Relaxed structures from a DFT study of an O vacancy near the interface of Si4O5N2 on Si(001)

They can include metastable forms and reference structures, such as a clean host or a free molecule. Learned potentials proposed many of the starting structures, and made any amorphous part.

A reaction's end (H8N22O53Si154), relaxed in r2SCAN:
237
Lattice="11.5491 0 0 0 11.5491 0 -0.5436 -0.5228 28.8671" pbc="T T T"
O 10.916 7.306 0.176
O 0.392 11.343 0.297
O 3.301 11.318 0.322
Si 10.298 11.42 0.495
Si 2.197 3.551 0.638
Si 9.302 3.85 0.581
O 5.143 6.019 0.586
Si 4.565 7.53 0.647
Si 4.944 11.25 0.626
Si 5.204 3.281 0.823
Si 9.468 7.448 1.012
Si 2.264 7.582 1.011
Si 1.842 11.344 1.116
Si 9.555 1.786 1.81
O 5.544 8.064 1.836
Si 5.464 5.234 2.033
Si 1.783 5.516 2.011
Si 9.542 9.581 1.959
Si 5.48 1.454 2.132
Si 1.828 1.822 2.221
Si 9.366 5.517 2.238
Si 5.523 9.655 2.284
Si 1.807 9.415 2.376
Si 7.575 1.71 3.26
Si 11.345 1.849 3.409
Si 11.396 5.548 3.425
Si 7.375 5.598 3.419
Si 7.603 9.64 3.383
Si 3.637 5.549 3.498
Si 11.327 9.448 3.513
Si 3.686 1.716 3.622
Si 3.677 9.554 3.735
Si 7.481 3.638 4.729
Si 7.481 7.6 4.702
Si 7.562 -0.082 4.809
Si 11.342 7.487 4.808
Si 11.344 11.439 4.787
Si 3.685 3.675 4.909
Si 11.365 3.691 4.857
Si 3.683 7.499 4.868
Si 3.624 11.438 5.043
Si 9.39 7.512 6.13
Si 1.733 3.668 6.233
Si 5.629 3.656 6.212
Si 9.397 3.683 6.157
Si 1.721 7.52 6.183
Si 5.623 7.54 6.18
Si 5.639 11.41 6.213
Si 9.445 11.421 6.188
Si 1.653 11.423 6.251
Si 5.63 5.61 7.549
Si 9.395 5.61 7.536
Si 1.693 9.46 7.53
Si 5.597 9.465 7.545
Si 9.422 9.453 7.505
Si 5.606 1.748 7.586
Si 1.707 1.767 7.612
Si 9.411 1.772 7.561
Si 1.726 5.612 7.573
Si 3.669 1.736 8.92
Si 11.325 1.733 8.927
Si 3.679 5.615 8.912
Si 11.33 5.604 8.915
Si 3.632 9.477 8.867
Si 7.514 9.464 8.905
Si 11.337 9.459 8.893
Si 7.5 1.759 8.956
Si 7.511 5.614 8.951
Si 11.306 3.642 10.246
Si 7.529 -0.181 10.303
Si 3.659 3.66 10.259
Si 7.454 3.686 10.306
Si 3.639 7.576 10.252
Si 7.498 7.56 10.29
Si 11.352 7.561 10.26
Si -0.178 11.356 10.304
Si 3.662 11.36 10.28
Si 5.584 -0.172 11.642
Si 1.699 3.554 11.554
Si 9.394 3.624 11.607
Si 1.721 7.503 11.643
Si 5.547 7.646 11.631
Si 9.441 7.598 11.618
Si 9.457 -0.175 11.677
Si 5.527 3.732 11.697
Si 1.767 11.323 11.681
Si 1.601 5.461 12.844
Si 9.383 5.605 12.817
Si 1.747 1.7 13.047
Si 5.584 1.742 12.993
Si 9.437 1.742 13.049
Si 5.372 5.753 12.979
Si 1.823 9.403 13.08
Si 5.649 9.524 13.104
Si 9.469 9.479 13.077
Si 7.442 5.806 14.049
Si 11.236 5.42 14.21
Si 3.374 5.514 14.331
Si -0.184 1.672 14.428
Si 3.711 1.707 14.395
Si 7.483 1.734 14.387
Si -0.124 9.385 14.403
Si 3.76 9.446 14.507
Si 7.587 9.631 14.523
Si 7.359 3.882 15.283
Si 0.025 7.32 15.519
Si 7.638 7.561 15.606
Si 3.679 3.644 15.696
Si -0.163 -0.263 15.815
Si 3.762 -0.139 15.82
Si -0.258 3.59 15.8
Si 7.638 -0.001 16.068
Si 2.139 6.484 16.211
Si 3.829 8.027 16.422
Si 9.097 3.88 16.754
Si 5.632 4.489 16.762
Si 9.624 7.089 16.795
Si 1.771 0.156 17.034
H 1.744 1.657 17.014
Si 1.801 4.196 16.971
Si 5.861 6.867 16.981
Si 5.606 -0.028 17.344
N 9.336 5.445 17.425
H 3.458 9.089 17.382
Si 9.702 -0.031 17.479
O 8.313 2.796 17.783
O 6.039 3.996 18.315
O 5.444 10.169 18.317
N 5.653 1.39 18.422
N 9.843 7.647 18.447
H 1.299 8.138 18.373
O 10.259 1.138 18.526
O 1.989 3.747 18.542
O 6.373 6.937 18.535
O 9.493 10.247 18.471
Si 6.901 2.644 18.598
Si 9.73 6.012 18.969
Si 1.855 0 19.39
Si 9.416 8.956 19.442
O 11.153 5.429 19.472
N 3.575 -0.063 19.63
Si 4.441 9.977 19.617
Si 1.776 8.472 19.723
O 3.401 8.717 19.671
Si 4.555 1.36 19.794
Si 7.181 7.07 19.927
Si 10.873 1.374 20.031
N 1.052 1.54 19.953
Si 1.942 3.081 20.028
N 7.827 8.68 20.035
O 7.401 2.359 20.104
N 8.521 5.933 20.15
N 1.194 10.091 20.139
N 3.501 2.563 20.571
O 1.342 7.138 20.642
O 7.567 -0.277 20.803
Si 0.464 5.725 20.819
O 10.386 9.084 20.79
O 10.584 0.067 20.933
O 10.151 2.564 20.875
O 5.427 9.721 20.875
O 1.365 4.335 20.98
H 6.172 6.851 20.963
Si 7.039 9.767 21.088
Si 7.061 1.214 21.228
Si -0.119 10.275 21.226
N 5.382 1.189 21.346
Si 9.046 5.663 21.757
N 10.779 5.89 22.044
H 2.904 0.566 22.089
Si 3.894 1.645 22.077
Si 9.275 2.695 22.261
O 8.646 4.18 22.261
O 8.017 1.677 22.445
O 8.128 6.722 22.571
O 7.359 9.298 22.622
O 0.485 10.445 22.728
Si 7.257 7.843 23.333
O 5.667 7.457 23.373
O 10.213 2.436 23.544
O 3.972 2.07 23.651
Si 10.986 6.182 23.733
H 1.277 4.741 23.754
O 10.827 7.766 24.084
Si 1.009 10.933 24.208
H 7.095 4.399 24.334
N 0.882 5.477 24.325
O 3.242 8.106 24.34
O 2.527 -0.041 24.369
O 9.669 5.556 24.469
O 0.086 0.601 24.722
Si 4.724 7.527 24.688
Si 3.597 1.062 24.917
N 7.856 7.765 24.936
Si 10.484 1.7 24.955
N 0.892 9.51 25.146
N 7.128 4.966 25.17
Si 8.402 6.1 25.327
O 4.923 0.285 25.428
O 4.617 6.036 25.363
Si 10.919 8.779 25.355
O 9.802 9.941 25.429
Si 2.212 8.524 25.547
O 9.195 0.944 25.585
N 5.391 8.625 25.831
O 10.941 2.845 25.985
Si 1.365 5.572 25.981
Si 7.071 8.842 26.049
N 7.278 10.563 26.028
O 3.038 1.975 26.129
Si 5.747 5.155 26.164
O 1.821 7.102 26.224
Si 8.904 11.037 26.236
O 2.495 4.497 26.41
Si 5.938 -0.072 26.661
O 10.883 7.941 26.734
O 2.977 9.403 26.654
N 5.111 3.684 26.794
Si 3.415 3.303 27.017
N 0.02 5.284 27.024
N 8.881 6.166 26.954
Si 4.465 9.108 27.179
O 6.499 1.305 27.307
Si -0.394 3.647 27.361
O 6.301 6.045 27.417
Si 10.468 6.534 27.438
O 7.463 8.392 27.567
O 9.231 11.037 27.828
Si 6.093 2.763 27.927
N 5.109 10.544 27.889
Si 7.632 6.803 27.955
O 0.74 2.835 28.168
O 4.37 7.89 28.22
O 9.925 3.636 28.378
O 7.455 3.452 28.46
H 1.205 7.312 28.524
N 3.199 2.985 28.728

A reaction's end (H6N22O53Si154), relaxed in r2SCAN:
235
Lattice="11.5491 0 0 0 11.5491 0 -0.5436 -0.5228 28.8671" pbc="T T T"
O 10.921 7.283 0.137
O 3.31 11.33 0.325
O 0.407 11.359 0.306
Si 9.31 3.833 0.539
Si 10.311 11.415 0.506
O 5.152 6.031 0.594
Si 4.953 11.255 0.622
Si 2.197 3.569 0.67
Si 4.579 7.543 0.654
Si 5.186 3.285 0.825
Si 9.483 7.448 0.989
Si 2.28 7.599 1.02
Si 1.855 11.361 1.127
Si 9.571 1.793 1.809
O 5.561 8.08 1.841
Si 5.478 5.239 2.036
Si 1.806 5.539 2.035
Si 9.567 9.577 1.962
Si 5.489 1.462 2.137
Si 1.848 1.835 2.246
Si 9.402 5.512 2.207
Si 5.544 9.671 2.288
Si 1.829 9.434 2.387
Si 7.591 1.731 3.264
Si 11.359 1.869 3.417
Si 7.409 5.606 3.404
Si 11.412 5.569 3.433
Si 7.627 9.66 3.392
Si 3.664 5.572 3.516
Si 11.348 9.466 3.523
Si 3.708 1.733 3.643
Si 3.701 9.581 3.748
Si 7.505 3.661 4.739
Si 7.509 7.614 4.703
Si 7.591 -0.055 4.823
Si 11.368 -0.088 4.794
Si 11.362 7.51 4.821
Si 3.709 3.698 4.926
Si 11.384 3.714 4.867
Si 3.709 7.527 4.883
Si 3.652 -0.089 5.068
Si 9.413 7.549 6.145
Si 5.67 -0.103 6.239
Si 9.481 -0.087 6.206
Si 1.752 3.699 6.246
Si 5.654 3.689 6.228
Si 9.42 3.717 6.174
Si 1.743 7.55 6.195
Si 5.653 7.572 6.192
Si 1.674 -0.095 6.267
Si 1.713 9.492 7.546
Si 9.448 9.498 7.523
Si 1.729 1.802 7.629
Si 5.638 1.79 7.617
Si 9.458 1.814 7.59
Si 1.751 5.647 7.588
Si 5.657 5.646 7.565
Si 9.424 5.649 7.551
Si 5.628 9.499 7.566
Si 3.685 1.781 8.941
Si 3.703 5.657 8.927
Si 11.359 5.657 8.937
Si 3.654 9.518 8.882
Si 7.546 9.516 8.931
Si 11.361 9.508 8.918
Si 7.548 1.792 8.979
Si 11.369 1.806 8.979
Si 7.541 5.657 8.964
Si -0.171 -0.138 10.329
Si 3.66 -0.145 10.298
Si -0.171 3.729 10.314
Si 3.689 3.709 10.283
Si 7.535 3.725 10.312
Si -0.17 7.611 10.288
Si 3.664 7.62 10.268
Si 7.539 7.607 10.3
Si 7.531 -0.135 10.351
Si 5.587 7.687 11.624
Si 1.765 -0.143 11.707
Si 5.56 -0.133 11.683
Si 9.469 -0.128 11.715
Si 1.771 3.7 11.659
Si 5.601 3.73 11.657
Si 9.455 3.7 11.66
Si 1.751 7.59 11.671
Si 9.471 7.635 11.652
Si 5.537 5.74 12.889
Si 9.511 5.67 12.908
Si 5.559 1.794 13.029
Si 1.76 5.629 12.995
Si 1.742 1.792 13.072
Si 9.449 1.802 13.075
Si 1.803 9.488 13.102
Si 5.612 9.544 13.129
Si 9.461 9.513 13.107
Si 7.523 5.812 14.077
Si -0.176 5.528 14.337
Si 7.478 1.746 14.389
Si 3.667 1.871 14.447
Si 3.684 5.739 14.354
Si -0.14 9.441 14.443
Si -0.182 1.766 14.465
Si 7.554 9.644 14.527
Si 3.709 9.483 14.551
Si 7.309 3.876 15.291
Si 7.515 7.584 15.628
Si -0.071 7.436 15.683
Si -0.197 -0.194 15.813
Si 3.74 -0.057 15.8
Si 3.594 3.868 15.775
Si -0.262 3.671 15.877
Si 3.684 7.522 15.951
Si 7.62 0 16.061
Si 9.043 3.864 16.751
Si 5.614 4.468 16.817
Si 9.476 7.105 16.803
Si 1.751 0.22 16.988
H 1.732 1.717 17.03
Si 5.751 6.826 16.97
Si 1.699 4.444 17.131
Si 1.696 7.017 17.218
Si 5.577 -0.028 17.299
N 9.228 5.443 17.4
Si 9.668 -0.064 17.491
O 8.288 2.768 17.794
O 5.364 10.106 18.168
N 5.637 1.337 18.439
O 6.027 3.956 18.36
O 6.239 6.974 18.534
N 9.812 7.596 18.458
O 9.475 10.187 18.455
O 10.205 1.087 18.558
Si 6.884 2.599 18.62
O 1.992 3.69 18.566
Si 9.655 5.96 18.948
Si 1.834 -0.101 19.294
O 11.048 5.295 19.445
Si 1.774 8.247 19.413
O 3.389 8.62 19.4
Si 9.388 8.903 19.443
Si 4.406 9.893 19.489
N 3.544 -0.15 19.597
Si 4.524 1.277 19.798
N 1.039 1.437 19.928
Si 7.107 7.04 19.901
N 1.148 9.894 19.882
Si 10.865 1.269 20.049
Si 1.911 2.988 20.03
N 7.793 8.634 20.014
O 7.383 2.305 20.124
N 8.438 5.887 20.122
O 1.292 7.019 20.47
N 3.47 2.481 20.578
O 7.527 -0.332 20.785
Si 0.4 5.626 20.762
O 10.37 8.974 20.782
O 5.38 9.636 20.757
O 10.642 -0.076 20.907
O 10.144 2.438 20.917
O 1.292 4.237 20.971
H 6.121 6.824 20.959
Si 6.982 9.714 21.047
Si -0.052 10.115 21.119
Si 7.031 1.154 21.236
N 5.351 1.11 21.351
Si 8.991 5.618 21.723
N 10.733 5.849 22
H 2.887 0.485 22.095
Si 3.865 1.575 22.079
O 8.609 4.126 22.213
Si 9.237 2.641 22.269
O 7.986 1.611 22.459
O 8.087 6.676 22.554
O 7.274 9.253 22.587
O 0.666 10.301 22.581
Si 7.213 7.801 23.31
O 5.63 7.4 23.368
O 3.936 2.03 23.645
O 10.149 2.457 23.579
H 1.248 4.725 23.709
Si 10.95 6.154 23.69
O 10.783 7.741 24.033
Si 1.035 10.85 24.096
H 7.061 4.372 24.334
N 0.852 5.457 24.285
O 3.225 8.08 24.33
O 2.525 -0.09 24.374
O 9.639 5.529 24.442
O 0.038 0.506 24.497
Si 4.703 7.503 24.69
Si 3.583 1.026 24.918
Si 10.518 1.637 24.917
N 7.827 7.746 24.91
N 0.876 9.464 25.088
N 7.1 4.948 25.163
Si 8.377 6.081 25.305
Si 10.902 8.74 25.314
O 4.926 0.27 25.417
O 4.592 6.024 25.385
O 9.787 9.899 25.429
Si 2.191 8.486 25.533
O 9.249 0.908 25.615
N 5.374 8.622 25.816
Si 1.341 5.532 25.943
O -0.448 2.721 25.957
Si 7.057 8.832 26.027
N 7.279 10.555 26.023
O 3.032 1.933 26.141
Si 5.729 5.14 26.169
O 1.809 7.058 26.205
Si 8.911 11.005 26.246
O 2.466 4.449 26.372
O 2.947 9.366 26.649
Si 5.939 -0.078 26.654
O 10.89 7.887 26.684
N 5.092 3.668 26.793
N 8.864 6.15 26.93
Si 3.397 3.279 27.01
N -0.006 5.229 26.982
Si 4.447 9.105 27.167
O 6.497 1.3 27.305
Si -0.389 3.583 27.321
O 6.292 6.031 27.417
Si 10.458 6.493 27.401
O 7.454 8.379 27.544
O 9.233 10.993 27.84
Si 6.07 2.751 27.932
Si 7.627 6.794 27.94
N 5.095 10.543 27.875
O 0.699 2.836 28.24
O 9.842 3.537 28.223
O 4.379 7.895 28.221
O 7.405 3.459 28.508
H 1.212 7.314 28.532
N 3.181 2.994 28.728

A reaction's end (H8N22O53Si154), relaxed in HSE06:
237
Lattice="11.5491 0 0 0 11.5491 0 -0.5436 -0.5228 28.8671" pbc="T T T"
O 10.922 7.266 0.137
O 3.303 11.319 0.341
O 0.399 11.355 0.328
Si 10.307 11.409 0.523
Si 9.309 3.818 0.552
O 5.151 6.032 0.615
Si 4.944 11.246 0.628
Si 2.2 3.567 0.673
Si 4.577 7.541 0.678
Si 5.177 3.288 0.83
Si 9.488 7.438 0.985
Si 2.279 7.59 1.045
Si 1.85 11.356 1.14
Si 9.573 1.785 1.828
O 5.558 8.078 1.862
Si 9.568 9.567 1.971
Si 5.484 1.459 2.138
Si 5.472 5.237 2.05
Si 1.809 5.528 2.053
Si 9.398 5.506 2.212
Si 1.851 1.833 2.251
Si 5.54 9.669 2.3
Si 1.825 9.43 2.402
Si 7.587 1.726 3.268
Si 11.363 1.866 3.426
Si 7.408 5.601 3.414
Si 11.409 5.563 3.439
Si 7.628 9.655 3.397
Si 3.662 5.57 3.53
Si 11.345 9.461 3.534
Si 3.709 1.73 3.648
Si 3.699 9.58 3.758
Si 7.505 3.655 4.743
Si 7.509 7.612 4.707
Si 7.591 -0.059 4.826
Si 11.36 7.503 4.826
Si 11.368 11.459 4.799
Si 3.71 3.693 4.934
Si 11.383 3.711 4.874
Si 3.708 7.526 4.891
Si 3.651 -0.089 5.075
Si 9.411 7.546 6.148
Si 5.672 -0.106 6.24
Si 9.481 -0.089 6.208
Si 1.753 3.697 6.249
Si 5.656 3.685 6.232
Si 9.418 3.712 6.177
Si 1.742 7.548 6.198
Si 5.654 7.57 6.195
Si 1.672 -0.098 6.27
Si 1.713 9.49 7.546
Si 9.449 9.495 7.522
Si 1.729 1.799 7.629
Si 5.641 1.786 7.618
Si 9.458 1.811 7.591
Si 1.751 5.645 7.588
Si 5.657 5.644 7.564
Si 9.423 5.646 7.551
Si 5.63 9.497 7.566
Si 3.686 1.778 8.937
Si 3.704 5.657 8.924
Si 11.36 5.656 8.934
Si 3.655 9.517 8.879
Si 7.547 9.514 8.93
Si 11.362 9.507 8.915
Si 7.548 1.788 8.979
Si 11.37 1.804 8.977
Si 7.54 5.656 8.962
Si -0.169 -0.139 10.326
Si 3.662 -0.146 10.294
Si 7.533 -0.138 10.349
Si -0.169 3.728 10.307
Si 3.691 3.708 10.274
Si 7.533 3.724 10.305
Si -0.168 7.61 10.283
Si 3.665 7.62 10.263
Si 7.54 7.606 10.297
Si 1.775 3.7 11.649
Si 5.6 3.727 11.648
Si 9.454 3.701 11.646
Si 9.473 7.636 11.645
Si 5.586 7.688 11.619
Si 1.768 -0.143 11.701
Si 5.561 -0.137 11.679
Si 9.471 -0.129 11.709
Si 1.753 7.59 11.664
Si 5.534 5.737 12.875
Si 9.513 5.669 12.893
Si 5.558 1.794 13.019
Si 1.765 5.628 12.984
Si 1.745 1.795 13.062
Si 9.448 1.806 13.06
Si 1.805 9.488 13.094
Si 5.611 9.543 13.126
Si 9.466 9.512 13.1
Si 7.522 5.81 14.053
Si -0.173 5.52 14.319
Si 3.688 5.733 14.344
Si -0.184 1.777 14.444
Si 7.479 1.751 14.373
Si 3.668 1.867 14.438
Si -0.134 9.441 14.435
Si 3.707 9.477 14.548
Si 7.557 9.647 14.517
Si 7.32 3.882 15.277
Si 7.519 7.577 15.602
Si -0.055 7.417 15.665
Si -0.206 -0.172 15.789
Si 3.731 -0.059 15.793
Si 3.603 3.862 15.761
Si -0.254 3.674 15.861
Si 3.693 7.509 15.943
Si 7.611 0.012 16.043
Si 9.052 3.87 16.741
Si 5.624 4.467 16.799
Si 9.475 7.095 16.779
Si 1.742 0.243 16.978
H 1.736 1.74 17.017
Si 5.766 6.821 16.957
Si 1.713 4.437 17.116
Si 1.715 6.983 17.215
Si 5.57 -0.017 17.289
N 9.242 5.444 17.398
Si 9.647 -0.047 17.48
H -0.059 9.035 17.54
H 0.258 9.712 17.529
O 8.288 2.766 17.768
O 5.373 10.122 18.163
O 6.034 3.953 18.339
N 5.634 1.348 18.421
N 9.775 7.619 18.43
O 9.389 10.22 18.449
O 6.266 6.976 18.516
O 10.213 1.086 18.55
Si 6.888 2.597 18.6
O 1.992 3.686 18.553
Si 9.658 5.986 18.941
Si 1.843 -0.096 19.297
O 11.06 5.348 19.442
Si 1.807 8.242 19.427
O 3.413 8.627 19.382
Si 9.363 8.925 19.426
Si 4.416 9.909 19.48
N 3.553 -0.136 19.577
Si 4.527 1.291 19.782
N 1.045 1.441 19.918
Si 7.113 7.045 19.895
N 1.194 9.894 19.911
Si 10.874 1.265 20.039
Si 1.912 2.994 20.018
N 7.786 8.64 20.028
O 7.394 2.291 20.097
N 8.452 5.905 20.121
O 1.322 7.024 20.487
N 3.468 2.484 20.569
O 10.382 8.986 20.735
O 7.526 -0.334 20.816
Si 0.411 5.644 20.762
O 5.376 9.653 20.755
O 10.663 -0.083 20.887
O 10.153 2.419 20.924
H 6.116 6.818 20.943
O 1.29 4.245 20.953
Si 6.973 9.715 21.06
Si -0.038 10.111 21.111
Si 7.031 1.161 21.224
N 5.353 1.128 21.329
Si 9.002 5.628 21.721
N 10.744 5.866 22.001
H 2.9 0.473 22.078
Si 3.868 1.573 22.065
O 8.639 4.129 22.198
Si 9.243 2.638 22.268
O 7.973 1.634 22.448
O 8.079 6.67 22.552
O 7.254 9.24 22.595
O 0.646 10.295 22.588
Si 7.201 7.787 23.31
O 5.62 7.386 23.373
O 3.943 2.014 23.632
O 10.135 2.433 23.588
H 1.269 4.752 23.694
Si 10.949 6.155 23.695
O 10.781 7.736 24.052
Si 1.026 10.842 24.099
H 7.064 4.36 24.343
N 0.843 5.448 24.29
O 3.225 8.061 24.34
O 2.511 -0.082 24.363
O 9.632 5.531 24.431
O 0.027 0.49 24.512
Si 4.703 7.489 24.7
Si 3.583 1.019 24.909
Si 10.504 1.618 24.927
N 7.813 7.736 24.91
N 0.88 9.455 25.091
N 7.105 4.94 25.168
Si 8.376 6.079 25.301
Si 10.907 8.732 25.332
O 4.913 0.248 25.416
O 4.603 6.012 25.394
Si 2.189 8.469 25.539
O 9.783 9.878 25.464
O 9.241 0.884 25.624
N 5.367 8.608 25.827
Si 1.337 5.519 25.944
O -0.471 2.7 25.974
Si 7.049 8.82 26.032
N 7.271 10.542 26.037
O 3.047 1.935 26.129
Si 5.739 5.131 26.177
O 1.806 7.042 26.207
Si 8.904 10.989 26.268
O 2.466 4.439 26.369
Si 5.922 -0.095 26.656
O 10.907 7.875 26.696
O 2.944 9.342 26.658
N 5.096 3.663 26.801
N 8.871 6.151 26.922
Si 3.401 3.276 27.007
N -0.01 5.213 26.979
Si 4.441 9.088 27.179
O 6.466 1.286 27.307
Si -0.397 3.571 27.329
O 6.306 6.013 27.427
Si 10.463 6.481 27.403
O 7.452 8.366 27.543
Si 6.064 2.738 27.939
Si 7.638 6.785 27.935
N 5.083 10.53 27.881
O 9.223 10.989 27.861
O 0.696 2.836 28.25
O 9.845 3.535 28.244
O 4.375 7.892 28.245
O 7.408 3.417 28.519
H 1.215 7.292 28.554
N 3.18 2.994 28.725

A reaction's end (H8N22O53Si154), relaxed in HSE06:
237
Lattice="11.5491 0 0 0 11.5491 0 -0.5436 -0.5228 28.8671" pbc="T T T"
O 10.905 7.301 0.163
O 0.388 11.349 0.322
O 3.301 11.319 0.345
Si 10.296 11.422 0.514
Si 2.193 3.563 0.646
Si 9.293 3.844 0.594
O 5.155 6.031 0.614
Si 4.941 11.252 0.634
Si 4.575 7.538 0.676
Si 5.186 3.296 0.827
Si 9.464 7.45 1.002
Si 2.276 7.579 1.041
Si 1.842 11.348 1.133
Si 9.566 1.788 1.83
O 5.559 8.075 1.856
Si 1.796 5.514 2.038
Si 9.553 9.578 1.971
Si 5.485 1.464 2.132
Si 5.467 5.238 2.053
Si 1.842 1.83 2.23
Si 9.368 5.522 2.241
Si 5.535 9.665 2.299
Si 1.819 9.419 2.391
Si 7.585 1.714 3.269
Si 11.362 1.853 3.419
Si 11.401 5.548 3.432
Si 7.386 5.599 3.436
Si 7.62 9.647 3.399
Si 3.648 5.552 3.519
Si 11.34 9.445 3.521
Si 3.701 1.72 3.632
Si 3.692 9.56 3.749
Si 7.503 3.637 4.743
Si 7.502 7.604 4.714
Si 7.59 -0.072 4.825
Si 11.363 7.485 4.814
Si 11.374 11.438 4.783
Si 3.71 3.675 4.925
Si 11.386 3.694 4.866
Si 3.704 7.505 4.88
Si 3.651 11.444 5.056
Si 9.417 7.514 6.136
Si 1.755 3.669 6.241
Si 5.655 3.655 6.227
Si 9.424 3.684 6.168
Si 1.743 7.519 6.188
Si 5.647 7.543 6.191
Si 5.668 11.415 6.228
Si 9.492 11.428 6.19
Si 1.677 11.422 6.255
Si 9.433 5.614 7.541
Si 1.724 9.459 7.532
Si 9.465 9.459 7.502
Si 5.645 1.75 7.607
Si 1.738 1.765 7.614
Si 9.474 1.772 7.57
Si 1.759 5.614 7.58
Si 5.663 5.612 7.557
Si 5.63 9.467 7.553
Si 3.692 1.733 8.925
Si 7.567 1.729 8.948
Si 3.712 5.616 8.917
Si 11.369 5.615 8.926
Si 3.662 9.477 8.869
Si 7.562 9.463 8.897
Si 11.375 9.464 8.899
Si -0.168 1.759 8.961
Si 7.552 5.611 8.951
Si -0.153 -0.187 10.307
Si -0.153 3.678 10.29
Si 3.702 3.659 10.259
Si 7.561 3.657 10.269
Si -0.15 7.57 10.273
Si 3.679 7.579 10.254
Si 7.559 7.566 10.279
Si 7.559 11.348 10.314
Si 3.677 11.356 10.284
Si 5.598 -0.206 11.642
Si 1.787 3.642 11.634
Si 5.633 3.643 11.602
Si 9.471 3.631 11.623
Si 5.608 7.639 11.599
Si 9.491 7.591 11.632
Si 1.78 -0.201 11.685
Si 9.486 -0.199 11.686
Si 1.77 7.537 11.659
Si 5.592 5.654 12.8
Si 9.536 5.605 12.851
Si 1.762 1.73 13.044
Si 5.604 1.711 12.982
Si 9.463 1.728 13.033
Si 1.789 5.566 12.97
Si 1.82 9.436 13.088
Si 5.636 9.494 13.113
Si 9.49 9.459 13.105
Si 7.554 5.763 14.017
Si -0.169 5.451 14.287
Si 3.769 5.604 14.258
Si -0.176 1.667 14.415
Si 3.714 1.732 14.381
Si 7.507 1.707 14.362
Si -0.108 9.375 14.453
Si 3.728 9.421 14.529
Si 7.576 9.617 14.517
Si 7.372 3.848 15.258
Si 7.568 7.53 15.569
Si 3.704 3.707 15.668
Si -0.038 7.338 15.657
Si -0.174 -0.249 15.821
Si 3.72 -0.133 15.818
Si -0.26 3.567 15.793
Si 3.802 7.395 15.811
Si 7.625 -0.009 16.052
Si 9.089 3.865 16.742
Si 5.664 4.422 16.766
Si 1.856 6.552 16.841
Si 9.507 7.085 16.791
Si 1.772 4.168 16.924
Si 5.822 6.768 16.923
H 1.74 1.667 17.006
Si 1.741 0.168 17.06
Si 5.568 -0.013 17.296
N 9.282 5.432 17.419
Si 9.679 -0.02 17.479
O 8.318 2.757 17.755
O 5.325 10.147 18.188
O 6.069 3.955 18.321
H 1.977 6.753 18.297
N 5.648 1.37 18.411
N 9.732 7.649 18.437
H 0.877 8.513 18.419
O 10.25 1.132 18.536
O 2.019 3.697 18.487
O 6.288 6.967 18.487
O 9.437 10.254 18.453
Si 6.918 2.598 18.584
Si 9.661 6.016 18.959
Si 1.82 0.064 19.429
O 3.235 8.799 19.391
Si 9.351 8.972 19.433
O 11.094 5.462 19.455
Si 4.346 9.991 19.495
N 3.546 -0.019 19.594
Si 1.622 8.599 19.673
Si 4.539 1.383 19.778
Si 7.116 7.067 19.881
Si 10.844 1.409 20.041
N 1.019 1.595 19.968
Si 1.932 3.123 20.001
N 7.764 8.675 20.021
O 7.421 2.302 20.082
N 8.456 5.929 20.138
N 1.185 10.203 20.25
N 3.481 2.585 20.562
O 1.257 7.228 20.577
O 7.48 -0.311 20.818
Si 0.423 5.788 20.778
O 10.352 9.138 20.753
O 5.321 9.674 20.751
O 10.127 2.599 20.884
O 1.36 4.417 20.908
H 6.105 6.844 20.918
O 10.53 0.123 20.962
Si 6.923 9.738 21.052
Si 7.033 1.198 21.224
N 5.355 1.217 21.33
Si -0.183 10.333 21.26
Si 9.001 5.673 21.745
N 10.743 5.924 22.021
H 2.881 0.577 22.069
Si 3.867 1.661 22.06
Si 9.243 2.701 22.266
O 8.624 4.189 22.262
O 7.991 1.674 22.433
O 8.071 6.725 22.552
O 7.209 9.273 22.59
O 0.371 10.466 22.781
Si 7.181 7.825 23.317
O 5.604 7.409 23.382
O 3.951 2.067 23.639
O 10.163 2.425 23.56
H 1.266 4.784 23.724
Si 10.954 6.202 23.716
O 10.805 7.78 24.09
Si 0.967 10.948 24.232
H 7.064 4.41 24.337
N 0.842 5.485 24.314
O 2.486 -0.021 24.358
O 9.631 5.581 24.44
O 3.21 8.101 24.357
Si 4.686 7.516 24.708
O 0.06 0.617 24.766
Si 3.573 1.067 24.906
N 7.807 7.775 24.913
Si 10.445 1.702 24.976
N 7.103 4.98 25.169
N 0.873 9.518 25.161
Si 8.372 6.12 25.309
O 4.888 0.274 25.423
O 4.591 6.037 25.399
Si 10.901 8.785 25.363
O 9.775 9.935 25.456
O 9.167 0.936 25.61
Si 2.184 8.521 25.563
N 5.36 8.627 25.836
O 10.9 2.846 26.005
Si 1.337 5.567 25.968
Si 7.04 8.846 26.04
N 7.252 10.566 26.037
O 3.036 1.985 26.122
Si 5.734 5.161 26.177
O 1.793 7.094 26.224
Si 8.879 11.033 26.261
O 2.468 4.491 26.395
Si 5.904 -0.073 26.657
O 10.878 7.941 26.736
O 2.951 9.383 26.678
N 5.098 3.692 26.803
N 8.868 6.186 26.931
Si 3.4 3.312 27.012
N -0.003 5.281 27.014
Si 4.444 9.105 27.193
O 6.451 1.306 27.302
Si -0.417 3.652 27.373
O 6.3 6.039 27.43
Si 10.454 6.536 27.427
O 7.444 8.393 27.552
Si 6.071 2.762 27.933
Si 7.629 6.811 27.944
N 5.087 10.544 27.892
O 9.214 11.03 27.852
O 0.717 2.855 28.191
O 4.367 7.901 28.248
O 9.905 3.65 28.39
O 7.442 3.416 28.482
H 1.215 7.285 28.551
N 3.187 3.001 28.725
